Relaxed structures from a DFT study of these cases:
- Cl on S's site with added H near the interface of amorphous HfO2 on monolayer MoS2
- Cl on S's site near the interface of amorphous HfO2 on monolayer MoS2

They can include metastable forms and reference structures, such as a clean host or a free molecule. Learned potentials proposed many of the starting structures, and made any amorphous part.

A periodic cell (ClH9Hf46Mo16O96S31), relaxed in HSE06+D3(BJ):
199
Lattice="12.6898 0 0 0 10.9897 0 0 0 19.6023" pbc="T T T"
S 2.785 4.198 1.447
S 6.088 4.205 1.428
S 9.221 4.153 1.517
S 12.359 4.153 1.502
S 1.248 6.93 1.469
S 7.623 6.937 1.478
S 10.783 6.917 1.483
S 4.42 6.951 1.498
S 2.855 9.701 1.522
S 9.194 9.707 1.534
S 12.371 9.691 1.495
S 1.283 1.388 1.558
S 4.431 1.4 1.566
S 7.572 1.398 1.553
S 10.781 1.421 1.573
S 6.021 9.714 1.564
Mo 4.454 3.341 2.853
Mo 1.262 3.265 3.04
Mo 7.606 3.274 3.029
Mo 2.834 6.008 3.003
Mo 6.035 6.01 2.997
Mo 9.194 6.004 3.022
Mo 12.37 6 3.02
Mo 1.257 8.735 3.024
Mo 7.611 8.733 3.044
Mo 10.795 8.746 3.023
Mo 2.866 0.476 3.123
Mo 5.991 0.495 3.142
Mo 9.175 0.512 3.09
Mo 12.365 0.483 3.087
Mo 10.791 3.27 3.079
Mo 4.432 8.747 3.054
S 2.921 4.151 4.516
S 5.974 4.156 4.517
S 4.437 6.889 4.545
S 10.777 6.912 4.548
S 1.249 1.433 4.577
S 10.763 1.425 4.621
S 7.596 1.466 4.617
S 9.179 4.191 4.582
S 12.39 4.198 4.584
S 1.269 6.899 4.559
S 7.604 6.896 4.561
S 2.823 9.593 4.594
S 6.039 9.601 4.611
S 9.2 9.625 4.559
S 12.378 9.618 4.568
Cl 4.42 1.077 4.986
H 2.214 2.021 6.327
H 9.027 10.131 6.667
H 11.375 7.47 6.812
H 9.01 3.421 7.138
O 2.501 2.143 7.244
O 12.176 7.552 7.341
O 11.919 10.705 7.269
O 12.089 2.578 7.42
H 6.302 5.454 7.413
O 9.17 10.778 7.364
Hf 10.718 1.216 7.522
O 6.723 6.309 7.576
O 1.568 4.759 7.672
O 3.618 6.627 7.673
O 5.315 3.883 7.832
O 8.965 2.836 7.909
O 4.292 9.83 7.897
O 1.913 9.827 7.995
O 5.149 1.107 8.307
Hf 3.588 4.743 8.297
Hf 3.116 0.51 8.41
O 11.032 5.022 8.366
Hf 12.65 9.324 8.403
Hf 0.958 2.942 8.535
O 7.566 8.996 8.51
Hf 0.088 5.889 8.569
Hf 6.598 2.614 8.679
Hf 3.244 8.239 8.655
Hf 5.99 10.23 8.88
O 1.278 7.567 9.072
O 7.496 0.685 9.257
O 1.118 1.126 9.319
Hf 7.212 7.06 9.27
O 10.465 0.744 9.43
O 9.113 6.434 9.449
O 10.723 8.861 9.411
Hf 9.118 10.073 9.408
O 2.943 3.183 9.584
O 7.502 4.378 9.579
Hf 9.629 4.413 9.626
O 5.3 8.086 9.584
O 0.55 4.318 9.949
O 3.718 5.511 10.193
O 3.197 0.161 10.361
O 0.437 9.744 10.36
O 5.971 2.542 10.546
O 12.215 6.578 10.467
O 11.136 3.208 10.613
O 3.062 8.277 10.765
O 5.806 10.571 10.81
Hf 10.229 7.366 10.95
O 8.471 8.551 10.866
O 8.577 2.647 11.038
O 6.501 6.213 11.084
Hf 1.184 0.512 11.229
Hf 0.874 7.987 11.194
Hf 10.326 1.573 11.33
Hf 4.628 6.969 11.299
O 8.896 10.938 11.319
Hf 7.129 1.069 11.448
O 10.271 5.361 11.39
Hf 2.986 3.973 11.496
Hf 6.873 4.159 11.581
Hf 12.202 4.71 11.708
Hf 4.074 10.182 11.913
O 1.538 5.374 12.006
O 1.827 2.287 12.112
O 11.653 8.283 12.138
O 12.069 0.767 12.202
O 4.918 4.226 12.31
O 5.244 8.582 12.499
O 2.086 10.216 12.49
Hf 8.29 9.299 12.782
O 9.306 7.403 13.003
O 1.528 7.867 13.041
O 4.57 0.622 13.082
O 6.894 2.429 13.061
O 8.229 4.676 13.051
O 3.782 6.533 13.131
O 7.159 10.877 13.191
O 9.842 1.696 13.308
O 12.335 3.568 13.39
O 9.98 9.835 13.538
O 12.206 6.135 13.636
O 2.832 4.005 13.705
Hf 1.831 6.066 14
Hf 11.081 7.951 14.072
Hf 11.213 0.361 14.15
Hf 1.354 2.59 14.164
O 6.062 5.949 14.186
Hf 8.577 3.021 14.306
Hf 5.05 7.723 14.347
Hf 8.094 6.29 14.414
O 7.212 8.313 14.399
Hf 1.63 9.437 14.402
Hf 5.947 0.89 14.476
Hf 4.688 4.462 14.47
O 12.287 9.593 14.537
O 1.726 0.527 14.668
O 3.594 9.098 14.83
O 10.042 6.181 15.145
O 4.83 2.495 15.156
Hf 11.606 4.782 15.194
O 0.98 4.558 15.327
O 12.48 1.755 15.357
O 1.377 7.528 15.38
O 10.229 3.276 15.468
O 7.851 4.538 15.52
O 3.493 5.853 15.464
O 7.568 1.788 15.556
O 5.741 10.306 15.686
O 10.228 0.534 15.82
O 10.001 8.704 15.883
O 2.29 2.578 16.112
O 12.031 6.524 16.44
O 5.272 7.807 16.362
O 7.887 6.939 16.484
O 5.328 4.518 16.59
Hf 7.102 8.895 16.605
O 1.68 9.666 16.638
Hf 1.314 0.711 16.722
Hf 3.931 9.507 16.851
Hf 11.266 2.079 17.051
Hf 4.267 2.44 17.111
Hf 10.224 7.116 17.128
O 11.879 4.069 17.163
O 8.119 10.516 17.155
O 3.373 0.521 17.297
Hf 1.264 3.974 17.303
Hf 7.247 5.069 17.344
Hf 0.868 7.717 17.261
O 12.112 0.119 17.413
Hf 10.302 10.184 17.364
Hf 7.782 1.54 17.531
Hf 3.843 5.986 17.452
O 1.678 5.912 17.841
O 3.091 7.909 17.79
O 5.836 1.576 17.926
O 11.665 8.456 17.936
O 0.585 2.201 18.012
O 3.291 3.993 18.025
O 7.879 3.426 18.124
O 5.681 9.416 18.148
O 9.785 1.254 18.194
O 9.206 5.658 18.222
O 9.025 8.519 18.263
O 5.705 6.079 18.499
H 5.864 10.245 18.601
H 9.568 4.9 18.689
H 5.858 6.777 19.14
H 8.906 8.388 19.205

A periodic cell (ClH9Hf46Mo16O96S31, charge -1, net moment 1 μB), relaxed in HSE06+D3(BJ):
199
Lattice="12.6898 0 0 0 10.9897 0 0 0 19.6023" pbc="T T T"
S 6.013 3.939 1.449
S 4.382 1.147 1.529
S 7.615 1.175 1.456
S 2.776 3.923 1.503
S 9.207 3.93 1.512
S 12.361 3.915 1.531
S 1.235 6.692 1.52
S 4.377 6.687 1.537
S 7.591 6.674 1.504
S 10.771 6.681 1.518
S 5.987 9.371 1.512
S 12.355 9.444 1.544
S 1.308 1.121 1.632
S 10.791 1.182 1.572
S 9.176 9.439 1.567
S 2.831 9.5 1.611
Mo 4.425 3.023 2.938
Mo 6.021 0.248 2.953
Mo 7.585 3.012 3.006
Mo 5.999 5.744 3.026
Mo 9.17 5.762 3.042
Mo 12.333 0.241 3.123
Mo 9.157 0.289 3.067
Mo 1.238 3.005 3.088
Mo 10.77 3.032 3.077
Mo 2.813 5.754 3.05
Mo 12.352 5.758 3.057
Mo 1.222 8.493 3.082
Mo 4.411 8.495 3.085
Mo 7.572 8.484 3.053
Mo 10.772 8.504 3.063
Mo 2.916 0.293 3.232
S 5.978 3.87 4.539
S 1.205 1.182 4.649
S 7.503 1.202 4.562
S 10.716 1.206 4.627
S 2.886 3.899 4.559
S 9.143 3.935 4.575
S 12.352 3.952 4.607
S 4.422 6.64 4.583
S 1.245 6.652 4.606
S 7.57 6.653 4.577
S 10.748 6.665 4.583
S 2.816 9.346 4.64
S 6 9.45 4.58
S 9.152 9.41 4.57
S 12.343 9.391 4.614
Cl 4.101 0.889 5.436
H 2.651 2.441 6.377
H 9.004 10.149 6.644
H 11.376 7.537 6.786
H 8.956 3.462 7.11
O 2.564 2.389 7.335
O 12.163 7.623 7.332
O 9.174 10.788 7.345
O 11.931 10.778 7.254
O 12.038 2.647 7.441
H 6.265 5.525 7.42
Hf 10.695 1.258 7.472
O 6.701 6.372 7.585
O 1.534 4.849 7.676
O 3.61 6.663 7.709
O 8.914 2.9 7.899
O 5.304 3.95 7.856
O 1.92 9.872 7.944
O 4.316 9.862 7.888
Hf 3.132 0.569 8.276
O 5.164 1.169 8.31
Hf 3.562 4.772 8.324
O 11.017 5.097 8.355
Hf 12.663 9.396 8.377
Hf 0.921 3.029 8.522
O 7.567 9.045 8.515
Hf 0.07 5.973 8.565
Hf 3.246 8.299 8.646
Hf 6.604 2.68 8.667
Hf 5.998 10.293 8.866
O 1.271 7.642 9.07
O 7.509 0.747 9.244
O 1.151 1.196 9.248
Hf 7.207 7.11 9.275
O 10.452 0.808 9.396
O 9.117 6.508 9.449
O 10.732 8.924 9.408
Hf 9.122 10.128 9.393
O 7.497 4.47 9.58
Hf 9.624 4.481 9.616
O 5.307 8.149 9.596
O 2.903 3.295 9.661
O 0.518 4.403 9.937
O 3.747 5.582 10.217
O 3.212 0.202 10.267
O 0.447 9.832 10.333
O 5.984 2.612 10.54
O 12.216 6.657 10.474
O 11.137 3.279 10.601
O 3.061 8.348 10.756
O 5.831 10.636 10.799
Hf 10.235 7.437 10.945
O 8.481 8.62 10.869
O 8.586 2.719 11.009
O 6.509 6.289 11.109
Hf 1.219 0.603 11.171
Hf 0.874 8.077 11.181
O 8.907 0.016 11.306
Hf 10.339 1.634 11.297
Hf 4.635 7.051 11.3
Hf 7.143 1.138 11.431
O 10.272 5.429 11.384
Hf 3.011 4.063 11.528
Hf 6.882 4.228 11.58
Hf 12.204 4.784 11.7
Hf 4.079 10.268 11.857
O 1.54 5.445 12.01
O 1.845 2.354 12.117
O 11.662 8.37 12.129
O 12.091 0.844 12.158
O 4.946 4.288 12.341
O 5.229 8.676 12.499
O 2.096 10.311 12.459
Hf 8.307 9.379 12.776
O 4.584 0.701 13.043
O 6.919 2.495 13.048
O 8.236 4.749 13.048
O 9.323 7.48 13.003
O 1.542 7.95 13.026
O 3.795 6.604 13.14
O 7.173 10.952 13.18
O 9.86 1.78 13.28
O 12.347 3.645 13.385
O 9.999 9.92 13.522
O 12.214 6.217 13.634
O 2.841 4.087 13.723
Hf 1.838 6.15 13.999
Hf 11.234 0.45 14.116
Hf 11.097 8.033 14.064
Hf 1.368 2.667 14.156
O 6.071 6.04 14.202
Hf 8.587 3.09 14.3
Hf 5.065 7.819 14.346
Hf 8.106 6.367 14.408
O 7.226 8.392 14.391
Hf 1.643 9.525 14.38
Hf 5.949 0.968 14.453
Hf 4.697 4.554 14.485
O 12.303 9.683 14.516
O 1.751 0.607 14.66
O 3.59 9.162 14.836
O 10.051 6.253 15.141
O 4.838 2.572 15.15
Hf 11.616 4.86 15.19
O 12.497 1.829 15.342
O 0.986 4.642 15.326
O 1.363 7.615 15.367
O 7.57 1.866 15.549
O 10.243 3.349 15.456
O 7.861 4.613 15.512
O 3.492 5.939 15.479
O 5.744 10.372 15.643
O 10.248 0.612 15.786
O 10.026 8.775 15.854
O 2.3 2.66 16.109
O 12.036 6.593 16.448
O 5.283 7.891 16.368
O 7.902 7.02 16.476
O 5.337 4.596 16.584
Hf 7.105 8.977 16.604
O 1.682 9.746 16.629
Hf 1.324 0.789 16.713
Hf 3.932 9.585 16.846
Hf 11.278 2.154 17.035
Hf 4.274 2.519 17.107
Hf 10.228 7.194 17.123
O 8.133 10.603 17.105
O 11.889 4.141 17.155
O 3.38 0.601 17.281
Hf 1.273 4.052 17.301
Hf 7.263 5.147 17.34
Hf 0.872 7.798 17.252
Hf 10.312 10.263 17.326
O 12.121 0.196 17.394
Hf 7.787 1.615 17.529
Hf 3.851 6.067 17.465
O 1.684 5.994 17.834
O 3.093 7.99 17.786
O 5.839 1.637 17.914
O 11.665 8.539 17.918
O 0.594 2.275 18
O 3.298 4.076 18.023
O 7.88 3.499 18.11
O 5.68 9.568 18.117
O 9.794 1.329 18.162
O 9.22 5.723 18.209
O 9.021 8.611 18.226
O 5.726 6.141 18.493
H 5.84 10.431 18.518
H 9.58 4.985 18.706
H 5.881 6.721 19.242
H 8.94 8.598 19.187

A periodic cell (ClH9Hf46Mo16O96S31, charge -1, net moment 1 μB), relaxed in HSE06+D3(BJ):
199
Lattice="12.6898 0 0 0 10.9897 0 0 0 19.6023" pbc="T T T"
S 1.476 1.609 1.41
S 11.041 7.029 1.447
S 3.131 9.765 1.396
S 12.648 9.82 1.417
S 4.662 1.645 1.481
S 11.036 1.597 1.467
S 9.447 4.286 1.5
S 12.633 4.316 1.47
S 1.547 7.039 1.472
S 7.85 7.045 1.473
S 4.695 7.101 1.541
S 9.468 9.839 1.453
S 7.79 1.549 1.552
S 3.17 4.321 1.563
S 6.236 4.296 1.572
S 6.3 9.948 1.582
Mo 3.069 0.63 2.832
Mo 11.069 8.888 2.947
Mo 9.492 0.654 3.002
Mo 12.615 0.656 2.974
Mo 1.522 3.414 3.012
Mo 11.05 3.406 3.031
Mo 9.448 6.136 3.004
Mo 12.636 6.147 2.999
Mo 1.539 8.897 2.961
Mo 4.688 8.935 3.031
Mo 7.911 8.865 3.003
Mo 6.135 0.81 3.137
Mo 7.875 3.41 3.055
Mo 3.122 6.171 3.062
Mo 6.287 6.178 3.055
Mo 4.697 3.365 3.15
S 1.573 1.533 4.444
S 12.638 4.331 4.549
S 1.516 7.101 4.546
S 11.039 7.074 4.497
S 9.5 9.79 4.484
S 12.65 9.797 4.477
S 3.105 9.889 4.507
S 7.927 1.572 4.582
S 11.044 1.555 4.561
S 3.079 4.342 4.609
S 9.47 4.327 4.574
S 6.323 4.37 4.603
S 4.704 7.118 4.586
S 7.896 7.075 4.569
S 6.31 9.847 4.566
Cl 4.97 1.795 5.12
H 2.158 1.941 6.313
H 8.971 10.093 6.641
H 11.45 7.445 6.681
H 8.928 3.378 7.131
O 2.409 2.075 7.247
O 12.153 7.515 7.34
O 11.839 10.659 7.271
H 6.236 5.424 7.388
O 9.087 10.726 7.355
Hf 10.637 1.175 7.49
O 11.997 2.548 7.46
O 6.656 6.273 7.573
O 1.491 4.714 7.679
O 3.546 6.589 7.669
O 5.237 3.854 7.848
O 8.887 2.806 7.912
O 4.216 9.788 7.903
O 1.839 9.778 8.011
O 5.063 1.064 8.327
Hf 3.509 4.709 8.29
Hf 3.038 0.466 8.417
O 10.96 4.988 8.378
Hf 12.578 9.284 8.403
Hf 0.887 2.894 8.538
O 7.489 8.95 8.519
Hf 0.016 5.848 8.573
Hf 6.516 2.571 8.668
Hf 3.172 8.193 8.662
Hf 5.916 10.189 8.876
O 1.214 7.514 9.1
O 7.418 0.641 9.252
O 1.038 1.081 9.33
Hf 7.133 7.016 9.27
O 10.376 0.714 9.408
O 10.649 8.819 9.414
Hf 9.044 10.031 9.398
O 9.033 6.389 9.455
O 2.873 3.141 9.585
O 7.424 4.333 9.582
Hf 9.55 4.369 9.623
O 5.221 8.037 9.588
O 0.483 4.271 9.96
O 3.625 5.482 10.19
O 3.118 0.124 10.372
O 0.361 9.696 10.367
O 5.898 2.495 10.543
O 12.132 6.535 10.47
O 11.056 3.167 10.617
O 2.992 8.242 10.778
O 5.73 10.526 10.81
O 8.395 8.508 10.87
O 8.498 2.601 11.04
Hf 10.149 7.323 10.953
O 6.422 6.168 11.086
Hf 1.107 0.465 11.238
Hf 0.796 7.939 11.202
Hf 10.247 1.525 11.322
Hf 4.549 6.92 11.309
O 8.819 10.894 11.313
Hf 7.051 1.025 11.449
O 10.19 5.317 11.394
Hf 2.893 3.938 11.489
Hf 6.79 4.112 11.579
Hf 12.12 4.669 11.707
Hf 3.996 10.132 11.912
O 1.454 5.347 12.009
O 1.743 2.246 12.114
O 11.574 8.236 12.144
O 11.986 0.721 12.2
O 4.829 4.191 12.298
O 5.172 8.538 12.501
O 2.011 10.173 12.501
Hf 8.206 9.251 12.786
O 8.144 4.628 13.049
O 9.225 7.356 13.006
O 4.495 0.556 13.099
O 6.807 2.383 13.061
O 3.7 6.497 13.141
O 1.449 7.828 13.05
O 7.084 10.834 13.198
O 9.759 1.648 13.303
O 12.253 3.529 13.389
O 9.899 9.787 13.538
O 12.123 6.095 13.64
O 2.744 3.964 13.701
Hf 1.749 6.025 14.008
Hf 10.998 7.907 14.081
Hf 11.127 0.315 14.153
Hf 1.268 2.548 14.166
O 5.975 5.903 14.184
Hf 8.489 2.97 14.307
Hf 8.008 6.241 14.413
Hf 4.976 7.686 14.355
O 7.131 8.263 14.399
Hf 1.556 9.393 14.414
Hf 5.868 0.834 14.497
Hf 4.601 4.416 14.469
O 12.207 9.547 14.54
O 1.642 0.484 14.673
O 3.518 9.056 14.852
O 4.74 2.444 15.145
O 9.954 6.133 15.145
Hf 11.519 4.739 15.192
O 12.391 1.712 15.349
O 0.892 4.516 15.328
O 1.299 7.486 15.389
O 10.145 3.231 15.459
O 7.757 4.486 15.515
O 3.4 5.796 15.469
O 7.49 1.737 15.562
O 5.664 10.255 15.72
O 10.145 0.484 15.821
O 9.905 8.659 15.886
O 2.198 2.538 16.111
O 11.943 6.495 16.429
O 5.196 7.753 16.361
O 7.801 6.879 16.479
O 5.234 4.463 16.58
Hf 7.032 8.834 16.646
O 1.6 9.622 16.649
Hf 1.229 0.666 16.724
Hf 3.865 9.463 16.879
Hf 11.178 2.034 17.05
Hf 4.175 2.407 17.108
Hf 10.134 7.073 17.128
O 11.784 4.033 17.158
O 8.042 10.474 17.151
O 3.288 0.48 17.298
Hf 1.168 3.934 17.306
Hf 7.163 5.014 17.348
Hf 0.78 7.679 17.267
O 12.029 0.071 17.402
Hf 10.213 10.144 17.384
Hf 7.692 1.488 17.548
Hf 3.753 5.934 17.456
O 1.577 5.873 17.841
O 3.008 7.856 17.785
O 5.749 1.558 17.893
O 11.564 8.417 17.934
O 0.482 2.159 17.995
O 3.186 3.953 18.029
O 7.818 3.379 18.112
O 9.708 1.199 18.191
O 9.114 5.62 18.219
O 5.616 9.279 18.183
O 8.901 8.468 18.252
O 5.61 5.988 18.503
H 9.47 4.901 18.749
H 5.821 9.912 18.881
H 5.719 6.62 19.221
H 8.75 8.292 19.185

A periodic cell (ClH9Hf46Mo16O96S31, charge -2), relaxed in HSE06+D3(BJ):
199
Lattice="12.6898 0 0 0 10.9897 0 0 0 19.6023" pbc="T T T"
S 4.244 1.063 1.449
S 7.472 1.083 1.448
S 5.871 3.843 1.411
S 2.589 3.868 1.427
S 9.052 3.85 1.517
S 12.186 3.85 1.509
S 1.075 6.633 1.495
S 4.228 6.591 1.475
S 7.469 6.588 1.498
S 10.621 6.617 1.526
S 5.873 9.244 1.456
S 1.181 1.029 1.623
S 10.648 1.106 1.579
S 2.686 9.442 1.586
S 9.037 9.357 1.579
S 12.208 9.381 1.553
Mo 4.204 2.95 2.848
Mo 5.833 0.086 2.889
Mo 1.092 2.949 3.037
Mo 7.417 2.921 2.992
Mo 2.658 5.671 3.001
Mo 5.845 5.65 2.978
Mo 9.026 5.678 3.048
Mo 12.205 5.689 3.045
Mo 4.291 8.404 3.021
Mo 7.425 8.394 3.047
Mo 9.01 0.209 3.067
Mo 12.2 0.18 3.125
Mo 10.617 2.958 3.075
Mo 1.09 8.424 3.064
Mo 10.63 8.432 3.077
Mo 2.856 0.254 3.213
S 7.298 1.082 4.514
S 2.733 3.808 4.511
S 5.765 3.77 4.472
S 4.273 6.556 4.525
S 1.116 1.131 4.625
S 10.58 1.14 4.637
S 8.975 3.845 4.572
S 12.22 3.877 4.582
S 1.117 6.576 4.579
S 7.402 6.554 4.559
S 10.612 6.588 4.593
S 2.711 9.282 4.605
S 8.998 9.336 4.578
S 12.225 9.328 4.609
S 5.83 9.357 4.56
Cl 4.003 0.797 5.631
H 2.705 2.559 6.408
H 9 10.165 6.64
H 11.439 7.57 6.754
H 8.954 3.474 7.101
O 12.202 7.649 7.336
O 9.221 10.779 7.349
O 11.982 10.807 7.253
Hf 10.729 1.27 7.44
O 2.647 2.516 7.373
H 6.297 5.557 7.427
O 12.062 2.668 7.466
O 6.743 6.395 7.608
O 1.558 4.891 7.691
O 3.655 6.668 7.741
O 8.926 2.926 7.901
O 5.354 3.974 7.879
O 1.968 9.887 7.938
O 4.37 9.869 7.918
Hf 3.184 0.6 8.212
O 5.217 1.194 8.343
Hf 3.597 4.769 8.333
O 11.055 5.12 8.367
Hf 0.026 9.424 8.368
Hf 0.952 3.064 8.527
O 7.608 9.063 8.533
Hf 0.103 6.007 8.571
Hf 6.653 2.702 8.676
Hf 3.288 8.317 8.653
Hf 6.044 10.317 8.881
O 1.308 7.672 9.08
O 1.215 1.22 9.219
O 7.562 0.766 9.255
Hf 7.251 7.128 9.294
O 10.486 0.834 9.38
O 10.782 8.944 9.419
Hf 9.17 10.146 9.392
O 9.164 6.531 9.462
O 7.541 4.504 9.6
Hf 9.666 4.501 9.626
O 5.355 8.163 9.619
O 2.933 3.326 9.696
O 0.554 4.433 9.947
O 3.803 5.595 10.234
O 3.263 0.216 10.252
O 0.492 9.867 10.327
O 12.264 6.684 10.491
O 6.038 2.635 10.555
O 11.186 3.302 10.607
O 3.103 8.368 10.762
O 5.89 10.655 10.815
O 8.529 8.642 10.881
O 8.641 2.742 11.007
Hf 10.283 7.46 10.953
Hf 1.288 0.633 11.146
O 6.557 6.314 11.136
Hf 0.917 8.117 11.185
O 8.963 0.036 11.311
Hf 10.395 1.649 11.285
Hf 4.68 7.072 11.308
Hf 7.202 1.161 11.434
O 10.319 5.451 11.393
Hf 3.065 4.09 11.548
Hf 6.929 4.251 11.593
Hf 12.251 4.809 11.707
Hf 4.122 10.296 11.846
O 1.587 5.463 12.026
O 12.147 0.87 12.147
O 1.897 2.375 12.128
O 11.71 8.403 12.137
O 5 4.307 12.363
O 5.266 8.703 12.508
O 2.138 10.337 12.454
Hf 8.359 9.405 12.782
O 4.629 0.721 13.046
O 9.377 7.505 13.012
O 1.591 7.975 13.029
O 6.975 2.516 13.054
O 8.288 4.771 13.057
O 3.844 6.622 13.156
O 7.227 10.979 13.187
O 9.912 1.807 13.273
O 12.397 3.671 13.394
O 10.05 9.948 13.526
O 12.261 6.245 13.645
O 2.889 4.112 13.741
Hf 1.885 6.176 14.011
Hf 11.288 0.481 14.108
Hf 11.148 8.061 14.072
Hf 1.417 2.691 14.161
O 6.121 6.07 14.215
Hf 8.638 3.11 14.308
Hf 8.157 6.391 14.415
Hf 5.115 7.85 14.352
O 7.277 8.416 14.394
Hf 1.691 9.553 14.381
Hf 5.995 0.994 14.453
Hf 4.743 4.588 14.502
O 12.353 9.714 14.516
O 1.804 0.632 14.663
O 3.632 9.181 14.845
O 4.885 2.598 15.154
Hf 11.666 4.886 15.2
O 10.101 6.277 15.15
O 12.547 1.851 15.342
O 1.034 4.671 15.338
O 1.396 7.644 15.371
O 10.295 3.372 15.458
O 7.911 4.637 15.516
O 3.536 5.969 15.497
O 7.619 1.89 15.557
O 5.791 10.391 15.631
O 10.303 0.636 15.778
O 10.08 8.796 15.852
O 2.346 2.686 16.115
O 5.333 7.922 16.374
O 12.082 6.611 16.467
O 7.954 7.046 16.479
O 5.385 4.621 16.587
Hf 7.153 9.003 16.609
O 1.726 9.772 16.632
Hf 1.372 0.814 16.718
Hf 3.978 9.611 16.851
Hf 11.327 2.177 17.038
Hf 4.32 2.543 17.11
Hf 10.275 7.221 17.132
O 8.184 10.628 17.089
O 11.937 4.162 17.16
O 3.426 0.625 17.275
Hf 1.322 4.077 17.314
Hf 7.31 5.171 17.346
Hf 0.92 7.824 17.263
Hf 10.362 10.289 17.321
O 12.168 0.222 17.393
Hf 7.828 1.633 17.542
Hf 3.898 6.093 17.489
O 1.733 6.02 17.84
O 3.137 8.018 17.783
O 5.878 1.651 17.907
O 11.714 8.57 17.912
O 0.64 2.297 17.999
O 3.349 4.101 18.024
O 7.92 3.518 18.104
O 5.73 9.616 18.107
O 9.839 1.352 18.152
O 9.267 5.74 18.203
O 9.075 8.645 18.226
O 5.78 6.172 18.487
H 5.88 10.477 18.516
H 9.625 5.024 18.734
H 8.986 8.66 19.19
H 5.939 6.657 19.301
